Relaxed surfaces of TiV15O24 (P1)

Miller indices refer to the conventional cell with roughly a = 5.6 Å, b = 9.1 Å, c = 9.2 Å, alpha = 68.4°, beta = 84.9°, gamma = 84.8°. A slab's termination, or an adsorbate's site, needn't be the most stable one. Unless it was free, the lattice is the bulk crystal's, which may come from another functional.

A (01-1) slab (48 O, 2 Ti and 30 V atoms, net moment 10 μB), relaxed in r2SCAN+U with the first 26 atoms held:
80
Lattice="5.4617 0 0 -1.7763 14.8094 0 0 0 24.1938" pbc="T T F"
O 3.028 6.677 6.14
O 2.295 13.963 6.22
O 0.092 1.671 6.396
O 1.488 4.086 6.381
O -0.755 9.191 6.408
O 0.558 11.442 6.389
V 1.636 5.847 7.034
V 4.44 7.346 7.031
V 1.88 2.242 7.132
V -0.274 3.605 7.142
V -1.201 11.016 7.13
V 0.815 13.194 7.056
Ti 3.612 14.801 7.135
V 0.989 9.549 7.171
O 1.926 0.244 7.719
O -0.351 5.525 7.734
O -1.206 12.885 7.747
O 1.034 7.745 7.789
O 3.524 2.916 8.049
O 2.623 10.332 8.018
O 0.794 2.903 8.688
O -0.11 10.32 8.673
O 4.666 0.326 8.8
O 2.366 5.517 8.853
O 3.764 7.719 8.856
O 1.48 12.925 8.877
V 4.266 5.9 9.549
V 4.656 2.216 9.589
V 2.368 3.671 9.596
V 1.856 7.338 9.577
V 3.746 9.546 9.597
V 1.458 11.048 9.629
V 3.373 13.251 9.587
V 0.968 14.75 9.557
O 2.801 1.747 10.339
O 4.218 4.096 10.338
O 1.904 9.143 10.326
O 3.312 11.436 10.311
O -0.617 14.039 10.532
O 0.329 6.617 10.582
O 2.137 14.031 11.141
O 3.086 6.621 11.207
O 0.04 1.799 11.336
O 0.629 11.482 11.328
O 1.491 4.058 11.353
O -0.877 9.105 11.353
V 1.923 2.142 12.052
V -0.395 3.674 12.059
V 1.009 9.594 12.084
V -1.236 11.055 12.093
V 0.595 13.296 12.117
V 3.674 14.745 12.129
V 1.505 5.874 12.16
Ti 4.533 7.378 12.182
O 1.89 0.328 12.827
O -0.405 5.498 12.845
O 0.977 7.698 12.868
O -1.269 12.901 12.859
O 3.484 2.925 12.999
O 2.615 10.328 13.051
O 0.753 2.921 13.659
O -0.105 10.308 13.736
O 4.63 0.331 13.903
O 3.758 7.736 13.859
O 2.342 5.538 14.01
O 1.472 12.928 14.003
V 4.591 2.179 14.516
V 2.373 3.598 14.546
V 3.709 9.658 14.592
V 1.501 11.053 14.553
V 4.342 5.803 14.665
V 1.656 7.411 14.7
V 3.472 13.252 14.664
V 0.793 14.772 14.656
O 2.815 1.789 15.261
O 4.16 4.011 15.283
O 1.972 9.168 15.326
O 3.297 11.447 15.308
O 0.229 6.685 15.535
O -0.617 14.083 15.56

A (01-1) slab (48 O, 2 Ti and 30 V atoms, net moment 10 μB), relaxed in r2SCAN+U with the first 26 atoms held:
80
Lattice="5.4617 0 0 -1.7763 14.8094 0 0 0 24.1938" pbc="T T F"
O -0.605 14.073 6.14
O 0.261 6.673 6.185
O 2.83 1.772 6.4
O 4.167 4.022 6.385
O 1.993 9.148 6.37
O 3.306 11.445 6.385
V 4.36 5.808 7.044
V 1.684 7.402 7.027
V 3.483 13.251 7.042
V 0.803 14.764 7.04
V 4.601 2.165 7.134
V 2.387 3.606 7.099
V 3.724 9.636 7.099
V 1.517 11.062 7.127
O 2.353 5.524 7.717
O 1.481 12.926 7.712
O 4.652 0.332 7.807
O 3.788 7.73 7.87
O -0.093 10.308 7.944
O 0.761 2.919 7.977
O 2.625 10.326 8.624
O 3.488 2.921 8.651
O 0.997 7.694 8.847
O -1.264 12.9 8.849
O 1.905 0.338 8.871
O -0.394 5.478 8.862
V 1.52 5.859 9.54
Ti 4.555 7.368 9.548
V 1.934 2.147 9.614
V -0.39 3.663 9.611
V 1.023 9.595 9.6
V -1.225 11.052 9.591
V 0.606 13.301 9.586
V 3.686 14.751 9.572
O 0.05 1.81 10.343
O 1.5 4.045 10.333
O -0.861 9.105 10.338
O 0.64 11.484 10.357
O 3.101 6.616 10.503
O 2.149 14.033 10.56
O 0.342 6.61 11.12
O -0.607 14.046 11.166
O 2.813 1.74 11.347
O 4.223 4.093 11.351
O 1.915 9.141 11.36
O 3.327 11.436 11.374
V 4.659 2.213 12.095
V 2.379 3.666 12.089
V 1.869 7.338 12.126
V 3.757 9.541 12.086
V 1.473 11.049 12.05
V 3.386 13.249 12.111
V 0.979 14.751 12.143
V 4.274 5.892 12.157
O 2.384 5.522 12.848
O 3.766 7.724 12.849
O 1.503 12.917 12.827
O 4.674 0.32 12.9
O 0.801 2.901 12.985
O -0.096 10.318 12.995
O 3.531 2.916 13.639
O 2.637 10.323 13.659
O 1.036 7.742 13.916
O 1.934 0.236 13.989
O -0.336 5.531 13.974
O -1.191 12.884 13.957
V 1.884 2.242 14.546
V -0.261 3.6 14.534
V 1.003 9.561 14.506
V -1.192 11.003 14.542
V 0.828 13.181 14.647
Ti 3.617 14.801 14.567
V 1.654 5.844 14.667
V 4.454 7.356 14.674
O 0.099 1.674 15.293
O 1.497 4.079 15.304
O -0.747 9.196 15.278
O 0.577 11.429 15.295
O 2.303 13.959 15.483
O 3.042 6.677 15.562

A (01-1) slab with H added as an adsorbate (1 H, 48 O, 2 Ti and 30 V atoms, net moment 11 μB), relaxed in r2SCAN+U with the first 26 atoms held:
81
Lattice="5.4617 0 0 -1.7763 14.8094 0 0 0 24.1938" pbc="T T F"
O 3.028 6.677 6.14
O 2.295 13.963 6.22
O 0.092 1.671 6.396
O 1.488 4.086 6.381
O -0.755 9.191 6.408
O 0.558 11.442 6.389
V 1.636 5.847 7.034
V 4.44 7.346 7.031
V 1.88 2.242 7.132
V -0.274 3.605 7.142
V -1.201 11.016 7.13
V 0.815 13.194 7.056
Ti 3.612 14.801 7.135
V 0.989 9.549 7.171
O 1.926 0.244 7.719
O -0.351 5.525 7.734
O -1.206 12.885 7.747
O 1.034 7.745 7.789
O 3.524 2.916 8.049
O 2.623 10.332 8.018
O 0.794 2.903 8.688
O -0.11 10.32 8.673
O 4.666 0.326 8.8
O 2.366 5.517 8.853
O 3.764 7.719 8.856
O 1.48 12.925 8.877
V 4.256 5.875 9.546
V 4.653 2.215 9.594
V 2.38 3.659 9.597
V 1.857 7.336 9.568
V 3.747 9.542 9.597
V 1.457 11.052 9.626
V 3.374 13.251 9.577
V 0.965 14.763 9.558
O 2.807 1.74 10.336
O 4.225 4.09 10.327
O 1.897 9.146 10.337
O 3.315 11.432 10.31
O -0.602 14.023 10.528
O 0.305 6.631 10.575
O 3.062 6.626 11.213
O 2.158 14.025 11.162
O 0.017 1.756 11.34
O 1.543 4.071 11.349
O 0.636 11.48 11.339
O -0.865 9.11 11.362
V 1.895 2.186 12.069
V -0.341 3.645 12.074
V 1.476 5.862 12.146
Ti 4.537 7.352 12.141
V 1.019 9.584 12.086
V -1.229 11.051 12.084
V 0.609 13.307 12.112
V -1.761 14.761 12.124
O 1.899 0.31 12.862
O -0.406 5.514 12.865
O 0.988 7.705 12.881
O -1.26 12.928 12.862
O 3.504 2.928 13.064
O 2.611 10.328 13.06
O 0.795 2.909 13.745
O 3.764 7.742 13.837
O -0.127 10.332 13.75
O 4.608 0.342 13.997
O 1.489 12.903 14.008
O 2.34 5.564 14.084
V 2.728 0.089 14.618
V 4.633 2.265 14.579
V 2.393 3.654 14.562
V 3.71 9.595 14.55
V 1.488 10.985 14.577
V 3.374 13.166 14.605
V 4.339 5.836 14.68
V 1.63 7.395 14.726
O 4.185 4.043 15.332
O 1.98 9.177 15.34
O 3.283 11.452 15.343
O 2.839 1.795 15.351
O 0.183 6.759 15.588
O -0.582 14.045 15.597
H -0.549 13.967 16.553

A (01-1) slab with H added as an adsorbate (1 H, 48 O, 2 Ti and 30 V atoms, net moment 9.1 μB), relaxed in r2SCAN+U with the first 26 atoms held:
81
Lattice="5.4617 0 0 -1.7763 14.8094 0 0 0 24.1938" pbc="T T F"
O 3.028 6.677 6.14
O 2.295 13.963 6.22
O 0.092 1.671 6.396
O 1.488 4.086 6.381
O -0.755 9.191 6.408
O 0.558 11.442 6.389
V 1.636 5.847 7.034
V 4.44 7.346 7.031
V 1.88 2.242 7.132
V -0.274 3.605 7.142
V -1.201 11.016 7.13
V 0.815 13.194 7.056
Ti 3.612 14.801 7.135
V 0.989 9.549 7.171
O 1.926 0.244 7.719
O -0.351 5.525 7.734
O -1.206 12.885 7.747
O 1.034 7.745 7.789
O 3.524 2.916 8.049
O 2.623 10.332 8.018
O 0.794 2.903 8.688
O -0.11 10.32 8.673
O 4.666 0.326 8.8
O 2.366 5.517 8.853
O 3.764 7.719 8.856
O 1.48 12.925 8.877
V 4.269 5.907 9.55
V 4.655 2.216 9.587
V 2.372 3.677 9.592
V 1.86 7.345 9.58
V 3.751 9.549 9.605
V 1.461 11.045 9.631
V 3.372 13.243 9.583
V 0.965 14.745 9.555
O 2.798 1.752 10.343
O 4.225 4.098 10.338
O 1.909 9.144 10.341
O 3.309 11.437 10.309
O -0.615 14.03 10.522
O 0.336 6.615 10.577
O 2.134 14.04 11.15
O 3.09 6.624 11.205
O 0.041 1.775 11.333
O -0.854 9.102 11.348
O 0.643 11.474 11.329
O 1.494 4.051 11.358
V 1.926 2.143 12.045
V -0.387 3.671 12.045
V 1.503 5.88 12.149
V 1.022 9.606 12.115
V -1.218 11.044 12.108
V 0.587 13.284 12.116
V 3.675 14.744 12.117
Ti 4.534 7.385 12.193
O 1.875 0.33 12.842
O -0.398 5.498 12.838
O 0.979 7.696 12.88
O -1.28 12.932 12.853
O 3.501 2.93 13.007
O 2.637 10.312 13.065
O 0.784 2.912 13.657
O -0.097 10.304 13.709
O 4.596 0.361 13.925
O 3.747 7.695 13.862
O 2.343 5.512 13.986
O 1.462 12.927 13.998
V 4.626 2.243 14.523
V 2.391 3.646 14.526
V 2.715 0.056 14.59
V 3.717 9.651 14.623
V 1.54 10.957 14.622
V 3.336 13.14 14.613
V 4.361 5.824 14.662
V 1.68 7.416 14.707
O 2.846 1.791 15.296
O 4.169 4.013 15.296
O 1.94 9.094 15.405
O 3.36 11.49 15.412
O 0.251 6.65 15.537
O -0.631 14.125 15.567
H -0.569 14.014 16.519

A (01-1) slab with H added as an adsorbate (1 H, 48 O, 2 Ti and 30 V atoms, net moment 11 μB), relaxed in r2SCAN+U with the first 26 atoms held:
81
Lattice="5.4617 0 0 -1.7763 14.8094 0 0 0 24.1938" pbc="T T F"
O -0.605 14.073 6.14
O 0.261 6.673 6.185
O 2.83 1.772 6.4
O 4.167 4.022 6.385
O 1.993 9.148 6.37
O 3.306 11.445 6.385
V 4.36 5.808 7.044
V 1.684 7.402 7.027
V 3.483 13.251 7.042
V 0.803 14.764 7.04
V 4.601 2.165 7.134
V 2.387 3.606 7.099
V 3.724 9.636 7.099
V 1.517 11.062 7.127
O 2.353 5.524 7.717
O 1.481 12.926 7.712
O 4.652 0.332 7.807
O 3.788 7.73 7.87
O -0.093 10.308 7.944
O 0.761 2.919 7.977
O 2.625 10.326 8.624
O 3.488 2.921 8.651
O 0.997 7.694 8.847
O -1.264 12.9 8.849
O 1.905 0.338 8.871
O -0.394 5.478 8.862
V 1.518 5.867 9.543
V 1.937 2.147 9.612
V -0.387 3.672 9.605
Ti 4.559 7.397 9.551
V 1.017 9.606 9.603
V -1.222 11.051 9.592
V 0.606 13.276 9.579
V -1.768 14.753 9.558
O 0.05 1.819 10.345
O 1.503 4.045 10.344
O -0.866 9.109 10.329
O 0.636 11.482 10.344
O 3.096 6.633 10.512
O 2.154 14.035 10.547
O 0.346 6.608 11.134
O -0.596 14.057 11.174
O 2.816 1.746 11.36
O 4.215 4.093 11.351
O 1.858 9.153 11.391
O 3.372 11.453 11.366
V 4.659 2.213 12.086
V 2.373 3.669 12.091
V 4.261 5.903 12.127
V 1.885 7.358 12.146
V 3.723 9.564 12.113
V 1.502 11.038 12.079
V 3.367 13.241 12.072
V 0.979 14.728 12.122
O 4.665 0.314 12.899
O 2.377 5.515 12.865
O 3.785 7.706 12.881
O 1.501 12.908 12.857
O 0.806 2.873 12.998
O -0.11 10.282 13.107
O 3.529 2.906 13.643
O 2.632 10.319 13.799
O -1.156 12.897 13.912
O -0.334 5.476 13.957
O 1.022 7.727 14.019
O 1.952 0.21 14.06
V -0.264 3.557 14.539
V 1.058 9.573 14.546
V -1.204 11.131 14.523
V 1.893 2.222 14.569
Ti 3.645 14.797 14.551
V 1.656 5.819 14.691
V 4.46 7.178 14.663
V 0.872 13.18 14.694
O 0.083 1.655 15.308
O 1.489 4.062 15.328
O -0.81 9.118 15.436
O 0.518 11.407 15.39
O 2.379 13.891 15.504
O 3.073 6.596 15.629
H -0.838 9.143 16.397

A (01-1) slab with H added as an adsorbate (1 H, 48 O, 2 Ti and 30 V atoms, net moment 11 μB), relaxed in r2SCAN+U with the first 26 atoms held:
81
Lattice="5.4617 0 0 -1.7763 14.8094 0 0 0 24.1938" pbc="T T F"
O 3.028 6.677 6.14
O 2.295 13.963 6.22
O 0.092 1.671 6.396
O 1.488 4.086 6.381
O -0.755 9.191 6.408
O 0.558 11.442 6.389
V 1.636 5.847 7.034
V 4.44 7.346 7.031
V 1.88 2.242 7.132
V -0.274 3.605 7.142
V -1.201 11.016 7.13
V 0.815 13.194 7.056
Ti 3.612 14.801 7.135
V 0.989 9.549 7.171
O 1.926 0.244 7.719
O -0.351 5.525 7.734
O -1.206 12.885 7.747
O 1.034 7.745 7.789
O 3.524 2.916 8.049
O 2.623 10.332 8.018
O 0.794 2.903 8.688
O -0.11 10.32 8.673
O 4.666 0.326 8.8
O 2.366 5.517 8.853
O 3.764 7.719 8.856
O 1.48 12.925 8.877
V 4.66 2.223 9.594
V 2.377 3.669 9.597
V 4.259 5.882 9.551
V 1.855 7.331 9.582
V 3.744 9.543 9.593
V 1.458 11.047 9.622
V 3.374 13.254 9.582
V 0.97 14.757 9.554
O 2.81 1.743 10.34
O 4.219 4.098 10.33
O 1.9 9.141 10.327
O 3.312 11.435 10.309
O -0.61 14.035 10.533
O 0.31 6.613 10.597
O 2.143 14.031 11.143
O 3.071 6.628 11.217
O 0.039 1.788 11.339
O 0.629 11.494 11.322
O 1.525 4.011 11.362
O -0.874 9.114 11.353
V 1.934 2.146 12.064
V -0.346 3.664 12.088
Ti 4.519 7.36 12.119
V 1.009 9.619 12.076
V -1.235 11.064 12.085
V 0.604 13.303 12.114
V 3.686 14.746 12.12
V 1.46 5.833 12.207
O 1.899 0.331 12.846
O -0.454 5.501 12.889
O 0.967 7.736 12.887
O -1.263 12.91 12.858
O 3.514 2.904 13.055
O 2.622 10.334 13.059
O 0.784 2.896 13.725
O -0.088 10.324 13.739
O 3.757 7.738 13.835
O 4.636 0.31 13.918
O 1.48 12.916 14.011
O 2.345 5.516 14.233
V 1.804 7.463 14.543
V 4.628 2.128 14.554
V 2.38 3.512 14.606
V 3.736 9.662 14.578
V 1.519 11.05 14.568
V 4.278 5.714 14.668
V 3.487 13.251 14.669
V 0.804 14.747 14.67
O 2.852 1.753 15.328
O 4.217 3.99 15.349
O 3.316 11.443 15.317
O 1.996 9.161 15.352
O 0.146 6.796 15.623
O -0.609 14.075 15.583
H 0.274 6.648 16.565

A (01-1) slab with H added as an adsorbate (1 H, 48 O, 2 Ti and 30 V atoms, net moment 11 μB), relaxed in r2SCAN+U with the first 26 atoms held:
81
Lattice="5.4617 0 0 -1.7763 14.8094 0 0 0 24.1938" pbc="T T F"
O 3.028 6.677 6.14
O 2.295 13.963 6.22
O 0.092 1.671 6.396
O 1.488 4.086 6.381
O -0.755 9.191 6.408
O 0.558 11.442 6.389
V 1.636 5.847 7.034
V 4.44 7.346 7.031
V 1.88 2.242 7.132
V -0.274 3.605 7.142
V -1.201 11.016 7.13
V 0.815 13.194 7.056
Ti 3.612 14.801 7.135
V 0.989 9.549 7.171
O 1.926 0.244 7.719
O -0.351 5.525 7.734
O -1.206 12.885 7.747
O 1.034 7.745 7.789
O 3.524 2.916 8.049
O 2.623 10.332 8.018
O 0.794 2.903 8.688
O -0.11 10.32 8.673
O 4.666 0.326 8.8
O 2.366 5.517 8.853
O 3.764 7.719 8.856
O 1.48 12.925 8.877
V 4.259 5.882 9.549
V 4.652 2.216 9.594
V 2.38 3.663 9.597
V 1.858 7.339 9.566
V 3.749 9.542 9.598
V 1.459 11.048 9.624
V 3.372 13.251 9.576
V 0.967 14.763 9.557
O 2.801 1.741 10.338
O 4.224 4.093 10.326
O 1.903 9.145 10.332
O 3.315 11.431 10.313
O -0.607 14.019 10.527
O 0.308 6.635 10.571
O 3.073 6.636 11.218
O 2.152 14.025 11.155
O 0.014 1.75 11.342
O 0.634 11.478 11.334
O 1.547 4.066 11.355
O -0.868 9.109 11.367
V 1.892 2.166 12.07
V -0.342 3.649 12.069
V 1.483 5.87 12.123
V 1.021 9.59 12.083
V -1.232 11.058 12.09
V 0.591 13.304 12.094
V 3.69 14.752 12.129
Ti 4.542 7.369 12.169
O 1.905 0.319 12.862
O -0.394 5.511 12.864
O 0.995 7.704 12.877
O -1.272 12.922 12.869
O 3.494 2.896 13.087
O 2.631 10.309 13.061
O -0.082 10.303 13.743
O 0.78 2.914 13.766
O 3.793 7.735 13.887
O 4.597 0.322 14.008
O 2.384 5.579 14.01
O 1.48 12.886 14.002
V 4.665 2.19 14.528
V 2.388 3.747 14.499
V 3.743 9.651 14.593
V 1.524 11.011 14.568
V 0.806 14.618 14.638
V 4.392 5.82 14.695
V 1.697 7.43 14.704
V 3.481 13.249 14.687
O 4.131 3.995 15.342
O 3.325 11.447 15.316
O 2.778 1.734 15.41
O 2.004 9.173 15.361
O 0.286 6.671 15.561
O -0.587 14.04 15.621
H 2.755 1.764 16.372

A (01-1) slab with H added as an adsorbate (1 H, 48 O, 2 Ti and 30 V atoms, net moment 11 μB), relaxed in r2SCAN+U with the first 26 atoms held:
81
Lattice="5.4617 0 0 -1.7763 14.8094 0 0 0 24.1938" pbc="T T F"
O -0.605 14.073 6.14
O 0.261 6.673 6.185
O 2.83 1.772 6.4
O 4.167 4.022 6.385
O 1.993 9.148 6.37
O 3.306 11.445 6.385
V 4.36 5.808 7.044
V 1.684 7.402 7.027
V 3.483 13.251 7.042
V 0.803 14.764 7.04
V 4.601 2.165 7.134
V 2.387 3.606 7.099
V 3.724 9.636 7.099
V 1.517 11.062 7.127
O 2.353 5.524 7.717
O 1.481 12.926 7.712
O 4.652 0.332 7.807
O 3.788 7.73 7.87
O -0.093 10.308 7.944
O 0.761 2.919 7.977
O 2.625 10.326 8.624
O 3.488 2.921 8.651
O 0.997 7.694 8.847
O -1.264 12.9 8.849
O 1.905 0.338 8.871
O -0.394 5.478 8.862
V 1.515 5.859 9.532
V 1.928 2.145 9.605
V -0.395 3.668 9.61
Ti 4.558 7.39 9.55
V 1.021 9.608 9.602
V -1.219 11.053 9.592
V 0.604 13.27 9.585
V 3.691 14.746 9.568
O 1.495 4.039 10.332
O -0.861 9.108 10.332
O 0.639 11.48 10.342
O 0.039 1.811 10.354
O 3.099 6.618 10.501
O 2.16 14.019 10.563
O 0.336 6.596 11.124
O -0.606 14.04 11.187
O 2.803 1.756 11.351
O 4.215 4.1 11.363
O 1.874 9.153 11.379
O 3.385 11.454 11.377
V 4.649 2.218 12.086
V 2.361 3.675 12.085
V 1.872 7.341 12.094
V 3.733 9.579 12.103
V 1.508 11.048 12.096
V 3.356 13.225 12.123
V 0.974 14.736 12.097
V 4.254 5.907 12.158
O 4.647 0.315 12.906
O 2.36 5.51 12.856
O 3.745 7.716 12.865
O 1.463 12.909 12.878
O 0.779 2.898 13.001
O -0.101 10.334 13.11
O 3.507 2.899 13.641
O 2.621 10.312 13.794
O 0.975 7.698 13.873
O 1.922 0.259 13.994
O -0.389 5.532 14.034
O -1.184 12.885 14.08
V 0.998 9.426 14.497
V 1.867 2.263 14.558
V -0.3 3.589 14.556
V -1.262 10.965 14.591
Ti 3.591 14.807 14.569
V 1.596 5.827 14.665
V 4.383 7.343 14.705
V 0.803 13.334 14.662
O 0.098 1.659 15.321
O 1.493 4.07 15.324
O -0.717 9.195 15.371
O 0.628 11.467 15.471
O 2.27 14.021 15.549
O 2.937 6.752 15.585
H 0.655 11.411 16.431

A (01-1) slab with H added as an adsorbate (1 H, 48 O, 2 Ti and 30 V atoms, net moment 11 μB), relaxed in r2SCAN+U with the first 26 atoms held:
81
Lattice="5.4617 0 0 -1.7763 14.8094 0 0 0 24.1938" pbc="T T F"
O -0.605 14.073 6.14
O 0.261 6.673 6.185
O 2.83 1.772 6.4
O 4.167 4.022 6.385
O 1.993 9.148 6.37
O 3.306 11.445 6.385
V 4.36 5.808 7.044
V 1.684 7.402 7.027
V 3.483 13.251 7.042
V 0.803 14.764 7.04
V 4.601 2.165 7.134
V 2.387 3.606 7.099
V 3.724 9.636 7.099
V 1.517 11.062 7.127
O 2.353 5.524 7.717
O 1.481 12.926 7.712
O 4.652 0.332 7.807
O 3.788 7.73 7.87
O -0.093 10.308 7.944
O 0.761 2.919 7.977
O 2.625 10.326 8.624
O 3.488 2.921 8.651
O 0.997 7.694 8.847
O -1.264 12.9 8.849
O 1.905 0.338 8.871
O -0.394 5.478 8.862
V 1.518 5.856 9.534
Ti 4.56 7.381 9.549
V 1.926 2.146 9.603
V -0.393 3.664 9.607
V 1.027 9.6 9.604
V -1.224 11.051 9.604
V 0.601 13.281 9.589
V 3.686 14.747 9.572
O 0.046 1.805 10.343
O 1.496 4.04 10.327
O -0.854 9.107 10.355
O 0.647 11.476 10.372
O 3.105 6.61 10.49
O 2.147 14.021 10.564
O 0.343 6.599 11.113
O -0.616 14.036 11.174
O 2.809 1.742 11.33
O 4.218 4.091 11.347
O 1.922 9.134 11.354
O 3.339 11.441 11.404
V 4.657 2.218 12.084
V 2.372 3.665 12.078
V 1.88 7.322 12.097
V 3.758 9.551 12.122
V 1.48 11.024 12.093
V 3.383 13.25 12.135
V 0.98 14.763 12.106
V 4.274 5.89 12.151
O 2.382 5.51 12.841
O 4.658 0.331 12.891
O 3.768 7.709 12.853
O 1.493 12.915 12.851
O 0.793 2.906 12.982
O -0.086 10.339 13.061
O 3.525 2.913 13.629
O 2.611 10.277 13.659
O 1.932 0.301 13.916
O 1.023 7.691 13.86
O -0.357 5.507 13.975
O -1.2 12.965 14.069
V 1.884 2.259 14.534
V -0.275 3.594 14.536
V 0.981 9.456 14.488
Ti 5.328 0.015 14.573
V -1.216 10.966 14.627
V 0.757 13.313 14.598
V 1.635 5.831 14.656
V 4.427 7.314 14.686
O 0.124 1.67 15.315
O 1.49 4.072 15.31
O -0.694 9.077 15.367
O 0.725 11.439 15.45
O 2.194 14.089 15.523
O 2.989 6.68 15.578
H 0.799 11.403 16.41

A (01-1) slab with H added as an adsorbate (1 H, 48 O, 2 Ti and 30 V atoms, net moment 11 μB), relaxed in r2SCAN+U with the first 26 atoms held:
81
Lattice="5.4617 0 0 -1.7763 14.8094 0 0 0 24.1938" pbc="T T F"
O -0.605 14.073 6.14
O 0.261 6.673 6.185
O 2.83 1.772 6.4
O 4.167 4.022 6.385
O 1.993 9.148 6.37
O 3.306 11.445 6.385
V 4.36 5.808 7.044
V 1.684 7.402 7.027
V 3.483 13.251 7.042
V 0.803 14.764 7.04
V 4.601 2.165 7.134
V 2.387 3.606 7.099
V 3.724 9.636 7.099
V 1.517 11.062 7.127
O 2.353 5.524 7.717
O 1.481 12.926 7.712
O 4.652 0.332 7.807
O 3.788 7.73 7.87
O -0.093 10.308 7.944
O 0.761 2.919 7.977
O 2.625 10.326 8.624
O 3.488 2.921 8.651
O 0.997 7.694 8.847
O -1.264 12.9 8.849
O 1.905 0.338 8.871
O -0.394 5.478 8.862
V 1.518 5.869 9.543
V 1.932 2.145 9.604
V -0.389 3.674 9.605
Ti 4.557 7.404 9.552
V 1.017 9.608 9.601
V -1.225 11.052 9.589
V 0.606 13.278 9.582
V 3.692 14.747 9.565
O 0.048 1.819 10.349
O 1.501 4.044 10.342
O -0.867 9.108 10.329
O 0.631 11.485 10.334
O 3.1 6.634 10.518
O 2.155 14.031 10.552
O 0.346 6.605 11.144
O -0.605 14.053 11.172
O 2.817 1.749 11.351
O 4.216 4.095 11.36
O 1.855 9.16 11.392
O 3.369 11.456 11.353
V 4.658 2.203 12.077
V 2.373 3.666 12.082
V 4.268 5.906 12.142
V 1.893 7.369 12.146
V 3.725 9.579 12.115
V 1.502 11.044 12.071
V 3.373 13.233 12.095
V 0.979 14.733 12.122
O 1.495 12.909 12.847
O 4.662 0.313 12.896
O 2.383 5.51 12.867
O 3.772 7.7 12.892
O 0.798 2.883 13
O -0.108 10.326 13.081
O 3.512 2.879 13.637
O 2.627 10.349 13.774
O 1.936 0.231 13.999
O -0.342 5.496 13.985
O 1.019 7.741 14.018
O -1.182 12.888 13.984
V 1.875 2.192 14.547
V -0.295 3.539 14.544
V 1.53 5.729 14.626
V -0.863 7.451 14.65
V 1.029 9.639 14.568
V -1.207 11.033 14.594
Ti 3.602 14.766 14.557
V 0.822 13.175 14.672
O 0.103 1.64 15.313
O 1.511 4.031 15.342
O -0.77 9.177 15.354
O 0.563 11.437 15.386
O 2.303 13.953 15.508
O 3.062 6.609 15.611
H 3.059 6.594 16.571

A (01-1) slab with H added as an adsorbate (1 H, 48 O, 2 Ti and 30 V atoms, net moment 11 μB), relaxed in r2SCAN+U with the first 26 atoms held:
81
Lattice="5.4617 0 0 -1.7763 14.8094 0 0 0 24.1938" pbc="T T F"
O 3.028 6.677 6.14
O 2.295 13.963 6.22
O 0.092 1.671 6.396
O 1.488 4.086 6.381
O -0.755 9.191 6.408
O 0.558 11.442 6.389
V 1.636 5.847 7.034
V 4.44 7.346 7.031
V 1.88 2.242 7.132
V -0.274 3.605 7.142
V -1.201 11.016 7.13
V 0.815 13.194 7.056
Ti 3.612 14.801 7.135
V 0.989 9.549 7.171
O 1.926 0.244 7.719
O -0.351 5.525 7.734
O -1.206 12.885 7.747
O 1.034 7.745 7.789
O 3.524 2.916 8.049
O 2.623 10.332 8.018
O 0.794 2.903 8.688
O -0.11 10.32 8.673
O 4.666 0.326 8.8
O 2.366 5.517 8.853
O 3.764 7.719 8.856
O 1.48 12.925 8.877
V 4.264 5.892 9.548
V 4.649 2.217 9.595
V 2.366 3.671 9.609
V 1.856 7.337 9.569
V 3.752 9.545 9.599
V 1.462 11.05 9.62
V 3.375 13.252 9.58
V 0.966 14.751 9.56
O 1.905 9.145 10.333
O 3.312 11.435 10.298
O 2.791 1.751 10.357
O 4.224 4.094 10.351
O -0.594 14.008 10.527
O 0.32 6.632 10.572
O 3.079 6.632 11.188
O 2.151 14.021 11.154
O 0.041 1.75 11.335
O 1.472 4.078 11.346
O -0.854 9.115 11.345
O 0.647 11.476 11.331
V 1.893 2.169 12.076
V -0.388 3.644 12.083
V 1.025 9.592 12.072
V -1.226 11.054 12.078
V 0.6 13.29 12.118
V 3.693 14.74 12.124
V 1.504 5.894 12.158
Ti 4.532 7.359 12.159
O 1.897 0.301 12.849
O -0.404 5.54 12.843
O 0.978 7.73 12.858
O -1.265 12.919 12.859
O 3.47 2.946 12.987
O 2.614 10.324 13.056
O 0.759 2.936 13.629
O -0.121 10.32 13.733
O 3.749 7.774 13.825
O 4.612 0.315 13.949
O 2.328 5.593 13.987
O 1.48 12.88 14.013
V 4.561 2.272 14.523
V 2.742 0.08 14.616
V 2.407 3.621 14.557
V 3.712 9.611 14.57
V 1.482 10.974 14.572
V 3.366 13.165 14.602
V 4.313 5.838 14.66
V 1.632 7.402 14.698
O 2.765 1.771 15.328
O 4.194 4.106 15.32
O 1.976 9.183 15.342
O 3.294 11.44 15.338
O 0.19 6.761 15.546
O -0.595 14.039 15.586
H -0.545 13.919 16.539
